Relaxed surfaces of TeMg3Se2 (P-3m1)

Miller indices refer to the conventional cell with roughly a = 4.0 Å, c = 9.8 Å. A slab's termination, or an adsorbate's site, needn't be the most stable one. Unless it was free, the lattice is the bulk crystal's, which may come from another functional.

A (01-12) slab (15 Mg, 10 Se and 5 Te atoms), relaxed in r2SCAN+rVV10:
30
Lattice="3.9705 0 0 0 11.9172 0 0 0 25.7236" pbc="T T F"
Te 0 11.879 6.871
Se 0 4.077 7.202
Mg 1.985 2.121 7.293
Se 0 7.91 7.302
Mg 1.985 9.798 7.427
Mg 1.985 5.995 7.477
Mg 0 4.099 9.928
Mg 0 11.778 9.856
Mg 0 7.957 10.041
Te 1.985 1.938 10.062
Se 1.985 6.011 10.084
Se 1.985 9.921 10.081
Mg 1.985 6.116 12.782
Se 0 8.015 12.796
Mg 1.985 1.821 12.941
Te 0 3.969 12.862
Mg 1.985 9.927 12.862
Se 0 11.84 12.928
Se 1.985 1.926 15.639
Se 1.985 9.934 15.642
Te 1.985 5.999 15.661
Mg 0 11.897 15.683
Mg 0 3.838 15.795
Mg 0 8.076 15.867
Mg 1.985 1.942 18.246
Mg 1.985 10.057 18.297
Se 0 0.027 18.422
Mg 1.985 5.817 18.43
Se 0 3.86 18.521
Te 0 7.976 18.852

A (01-11) slab (30 Mg, 20 Se and 10 Te atoms), relaxed in r2SCAN+rVV10:
60
Lattice="7.941 0 0 -1.9853 10.3223 0 0 0 30.5308" pbc="T T F"
Te 0.021 0.616 6.497
Mg 1.748 2.37 7.792
Mg 6.211 2.357 7.783
Se 3.985 3.886 8.107
Se -0.003 4.249 8.328
Mg 2.002 5.875 9.028
Mg 5.983 9.618 8.991
Mg 5.924 5.844 9.08
Se 3.973 7.627 9.31
Se -0.014 7.707 9.36
Mg 1.972 9.33 10.093
Te 5.965 1.048 10.255
Te 1.98 1.113 10.288
Mg 3.968 3.194 10.756
Mg 0.021 3.28 10.885
Se 5.931 5.012 11.539
Se 2.016 5.066 11.513
Mg -0.056 6.963 12.002
Mg 4.022 6.954 12.017
Se 1.988 8.737 12.654
Se 5.954 8.743 12.673
Mg 5.994 0.221 13.147
Mg 1.946 0.222 13.167
Te -0.002 2.318 13.597
Te 3.971 2.28 13.558
Mg 5.935 4.349 14.216
Mg 2.006 4.364 14.163
Se 0.002 6.157 14.682
Se 3.97 6.163 14.704
Mg 5.962 8.041 15.215
Mg 1.979 8.009 15.316
Se -0.002 9.892 15.849
Se 3.971 9.887 15.827
Mg 3.991 1.378 16.314
Mg -0.021 1.363 16.368
Te 1.988 3.409 16.934
Te 5.955 3.448 16.973
Mg 0.039 5.506 17.364
Mg 3.932 5.506 17.384
Se 1.987 7.307 17.858
Se 5.953 7.312 17.877
Mg 0.056 9.087 18.529
Mg 3.919 9.095 18.514
Se -0.031 0.661 19.018
Se 3.995 0.715 18.992
Mg 1.964 2.447 19.645
Mg 5.959 2.534 19.775
Te 0.005 4.615 20.243
Te 3.961 4.679 20.276
Mg 5.969 6.719 20.437
Se 0.014 8.342 21.17
Se 3.968 8.422 21.221
Mg 1.958 6.432 21.539
Mg 2.017 10.206 21.45
Mg 5.939 10.174 21.503
Se 1.988 1.479 22.203
Se 5.941 1.841 22.423
Mg 0.237 3.357 22.739
Mg 3.715 3.37 22.747
Te 1.964 5.112 24.034

A (01-13) slab (30 Mg, 20 Se and 10 Te atoms), relaxed in r2SCAN+rVV10 with the first 22 atoms held:
60
Lattice="7.941 0 0 -1.9853 14.1823 0 0 0 26.1186" pbc="T T F"
Se 0 8.945 11.041
Se 3.971 8.945 11.041
Mg 1.985 7.05 11.379
Mg 5.956 7.05 11.379
Te 0 5.002 11.879
Te 3.971 5.002 11.879
Mg 1.985 2.954 12.38
Mg 5.956 2.954 12.38
Se 0 1.059 12.718
Se 3.971 1.059 12.718
Mg 0 13.344 13.059
Mg 3.971 13.344 13.059
Se 1.985 11.446 13.4
Se 5.956 11.446 13.4
Mg 0 9.552 13.738
Mg 3.971 9.552 13.738
Te 1.985 7.503 14.239
Te 5.956 7.503 14.239
Mg 0 5.455 14.74
Mg 3.971 5.455 14.74
Se 1.985 3.56 15.078
Se 5.956 3.56 15.078
Te 5.959 13.664 6.675
Mg -0.226 11.871 7.799
Mg 4.201 11.877 7.812
Se 1.985 10.408 7.938
Se 5.957 9.949 8.044
Mg 0.021 8.269 8.544
Mg 3.958 8.265 8.544
Se 5.967 6.368 8.674
Se 1.989 6.501 8.655
Mg 4.011 4.543 9.124
Mg -0.043 4.512 9.155
Mg 0.018 0.407 9.321
Te 5.925 2.402 9.329
Te 2.01 2.51 9.252
Mg 3.944 0.56 10.142
Se -0.003 12.822 10.3
Se 3.981 12.792 10.316
Mg 5.948 10.82 10.681
Mg 1.99 10.93 10.685
Mg -0.005 1.575 15.434
Mg 3.978 1.686 15.437
Se 0.003 13.866 15.818
Se 3.96 13.896 15.803
Mg 5.983 11.945 15.977
Te 4.001 10.104 16.79
Mg 1.967 12.098 16.798
Te -0.025 9.996 16.866
Mg 2.028 7.993 16.964
Mg 5.915 7.962 16.995
Se 3.959 6.137 17.445
Se -0.004 6.004 17.464
Mg 1.964 4.236 17.575
Mg 5.968 4.24 17.574
Se 3.969 2.556 18.075
Se 0 2.097 18.181
Mg 2.212 0.634 18.32
Mg 5.725 0.628 18.306
Te 1.982 13.023 19.443

A (12-32) slab (27 Mg, 18 Se and 9 Te atoms), relaxed in r2SCAN+rVV10:
54
Lattice="10.505 0 0 3.0014 10.0738 0 0 0 24.4414" pbc="T T F"
Te 10.47 0.257 6.678
Se 4.395 3.621 7.248
Se 8.825 6.679 7.252
Mg 2.175 2.027 7.399
Mg 10.922 8.275 7.445
Mg 6.539 5.218 7.609
Te 6.645 0.44 8.166
Mg 9.153 2.024 8.466
Se 11.249 3.834 8.475
Se 5.198 7.099 8.628
Mg 7.551 8.484 8.637
Mg 3.083 5.292 8.731
Mg 3.602 9.147 9.162
Mg 5.197 2.555 9.59
Se 7.518 3.986 9.645
Mg 9.687 5.703 9.618
Se 12.062 7.368 9.562
Te 3.006 0.622 9.654
Mg 10.42 9.355 10.815
Mg 1.447 2.919 10.89
Te 9.783 0.933 10.981
Mg 5.918 6.14 11.021
Se 3.753 4.422 11.125
Se 8.253 7.682 11.065
Se 10.485 4.813 12.047
Mg 8.296 3.182 12.148
Te 6.003 1.341 12.221
Mg 2.251 6.378 12.221
Mg 6.711 9.575 12.293
Se 4.523 7.943 12.395
Se 11.254 8.334 13.316
Se 6.754 5.074 13.376
Mg 9.089 6.617 13.421
Te 2.223 1.75 13.461
Mg 4.587 3.402 13.627
Mg 3.055 9.838 13.551
Te 8.999 2.06 14.787
Mg 5.32 7.053 14.823
Se 7.489 8.771 14.796
Mg 6.809 0.128 14.851
Se 2.945 5.389 14.879
Mg 11.405 3.609 15.279
Mg 11.924 7.465 15.71
Mg 7.456 4.273 15.804
Se 9.809 5.658 15.813
Mg 2.853 0.659 15.976
Se 3.758 8.922 15.966
Te 5.361 2.243 16.276
Mg 8.468 7.539 16.832
Mg 9.831 0.656 17.042
Mg 4.085 4.482 16.996
Se 6.182 6.078 17.189
Se 10.612 9.135 17.194
Te 1.536 2.426 17.763
